Relaxed structures: Ge0.875Sn0.125/Si0.90625Sn0.09375 on Ge0.98438Sn0.01562(001)

Each layer is strained to the substrate's lattice, and an alloy is one quasirandom cell.

Bulk Ge0.875Sn0.125, strained in its (001) plane (28 Ge and 4 Sn atoms), relaxed in r2SCAN+rVV10:
32
Lattice="8.0101 0 0 0 8.0101 0 0 0 11.6881" pbc="T T T"
Ge 0.021 0.005 0.731
Ge 0.035 4.008 0.749
Ge 3.988 7.947 0.835
Ge 3.974 4.067 0.854
Ge 1.971 4.018 2.215
Ge 6.041 4.033 2.192
Ge 1.972 7.995 2.218
Ge 6.041 7.978 2.192
Ge 1.92 2.017 3.557
Ge 6.095 2 3.576
Ge 1.987 5.987 3.654
Ge 6.025 6.005 3.675
Ge 0.033 2.019 5.059
Sn 3.98 2.013 5.073
Ge 0.018 5.99 5.085
Ge 3.988 5.982 5.098
Ge 0.098 8.007 6.443
Ge 0.021 4.01 6.527
Ge 3.993 4.07 6.635
Ge 3.89 7.926 6.552
Sn 6.034 0.05 7.952
Ge 1.973 4.035 8.039
Ge 6.045 3.976 7.964
Ge 1.958 7.973 8.028
Ge 1.923 1.998 9.411
Ge 6.102 2.097 9.482
Ge 1.979 6.005 9.53
Sn 6.009 5.936 9.616
Ge 0.024 2.023 10.962
Sn 3.995 2.016 10.969
Ge 0.1 6 11.062
Ge 3.89 5.995 11.077

Bulk Si0.90625Sn0.09375, strained in its (001) plane (29 Si and 3 Sn atoms), relaxed in r2SCAN+rVV10:
32
Lattice="8.0101 0 0 0 8.0101 0 0 0 10.859" pbc="T T T"
Si 0.022 4.022 0.707
Si 0.044 8.005 0.733
Si 3.968 0.097 0.829
Si 3.984 3.913 0.801
Si 6.024 0.021 2.069
Si 1.987 4.006 2.09
Si 6.023 3.983 2.063
Si 1.988 8.009 2.093
Si 1.984 1.982 3.394
Si 6.026 2.003 3.421
Si 2.002 6.025 3.369
Si 6.006 6.004 3.391
Si 0.02 1.983 4.719
Si 3.983 1.983 4.726
Si 0.038 6.018 4.694
Si 3.964 6.016 4.699
Si 0.132 3.996 5.959
Si 3.867 4.016 5.991
Si 0.022 8.009 6.049
Si 3.986 7.985 6.079
Sn 6.023 4.092 7.346
Si 6.031 7.926 7.339
Si 1.982 0.01 7.438
Si 1.977 3.989 7.432
Si 1.89 6.008 8.722
Si 1.993 1.998 8.83
Si 6.137 6.133 8.818
Sn 6.001 1.894 8.929
Si 0.032 6.035 10.201
Sn 3.991 6.028 10.198
Si 0.131 1.993 10.302
Si 3.862 1.989 10.31

A superlattice of the two layers (43 Ge, 45 Si and 8 Sn atoms), relaxed in r2SCAN:
96
Lattice="8.0101 0 0 0 8.0101 0 0 0 33.8206" pbc="T T T"
Ge 4.02 0.002 0.711
Ge 4.033 4.005 0.703
Ge 7.981 4.041 0.692
Ge 7.997 7.975 0.7
Ge 1.991 4.036 2.077
Ge 1.993 7.979 2.123
Ge 6.019 4.02 2.17
Ge 6.02 7.992 2.163
Ge 1.92 2.028 3.451
Ge 6.094 1.999 3.56
Ge 2.019 5.979 3.578
Ge 5.995 6.007 3.634
Ge 0.053 2.022 5.011
Sn 3.956 2.017 5.027
Ge 0.026 5.987 5.013
Ge 3.981 5.979 5.08
Ge 0.106 8.002 6.401
Ge 0.027 4.015 6.491
Ge 3.881 7.934 6.527
Ge 3.988 4.063 6.616
Sn 6.036 0.052 7.93
Ge 6.048 3.976 7.947
Ge 1.97 4.036 8.027
Ge 1.954 7.971 8.015
Ge 1.92 1.998 9.407
Ge 6.104 2.098 9.482
Ge 1.979 6.005 9.529
Sn 6.008 5.936 9.62
Ge 0.029 2.024 10.975
Sn 3.99 2.018 10.983
Ge 0.106 5.995 11.076
Ge 3.882 5.99 11.097
Ge 0.025 0.005 12.438
Ge 0.052 4.006 12.47
Ge 3.955 4.064 12.584
Ge 3.981 7.948 12.55
Ge 6.044 4.038 13.893
Ge 6.045 7.973 13.899
Ge 1.964 4.01 13.999
Ge 1.965 8.004 13.955
Ge 6.097 2.005 15.266
Ge 1.912 1.991 15.363
Ge 1.974 6.016 15.426
Ge 6.038 6 15.387
Sn 4.035 2.001 16.827
Ge 7.979 2 16.834
Ge 4.019 6.004 16.827
Ge 7.997 6.005 16.872
Si 7.986 0.002 18.228
Si 7.998 3.997 18.239
Si 4.018 4.095 18.296
Si 4.032 7.914 18.283
Si 1.997 7.997 19.519
Si 1.996 4.012 19.568
Si 6.016 4.023 19.609
Si 6.016 7.984 19.612
Si 2.018 1.969 20.858
Si 5.995 1.999 20.92
Si 1.981 6.033 20.86
Si 6.028 6.002 20.969
Si 0.03 1.976 22.19
Si 3.978 1.978 22.249
Si 0.055 6.019 22.245
Si 3.95 6.019 22.217
Si 0.142 3.978 23.478
Si 3.86 4.015 23.516
Si 0.03 0.012 23.576
Si 3.981 7.984 23.611
Sn 6.026 4.086 24.875
Si 6.034 7.933 24.874
Si 1.982 0.017 24.977
Si 1.977 3.981 24.968
Si 1.889 6.007 26.258
Si 1.996 1.998 26.378
Si 6.141 6.134 26.358
Sn 6 1.893 26.486
Si 0.039 6.038 27.75
Sn 3.986 6.032 27.75
Si 0.141 1.992 27.859
Si 3.854 1.987 27.87
Si 0.03 4.027 29.122
Si 3.978 3.913 29.219
Si 0.06 8.003 29.161
Si 3.951 0.1 29.262
Si 6.026 0.029 30.468
Si 1.986 4.013 30.528
Si 6.026 3.982 30.467
Si 1.985 8.009 30.579
Si 6.039 2.002 31.831
Si 6.001 6.012 31.771
Si 1.974 2.015 31.873
Si 2.008 6 31.864
Si 4.019 2.006 33.146
Si 7.985 6.007 33.116
Si 7.998 2.006 33.198
Si 4.03 6.008 33.151
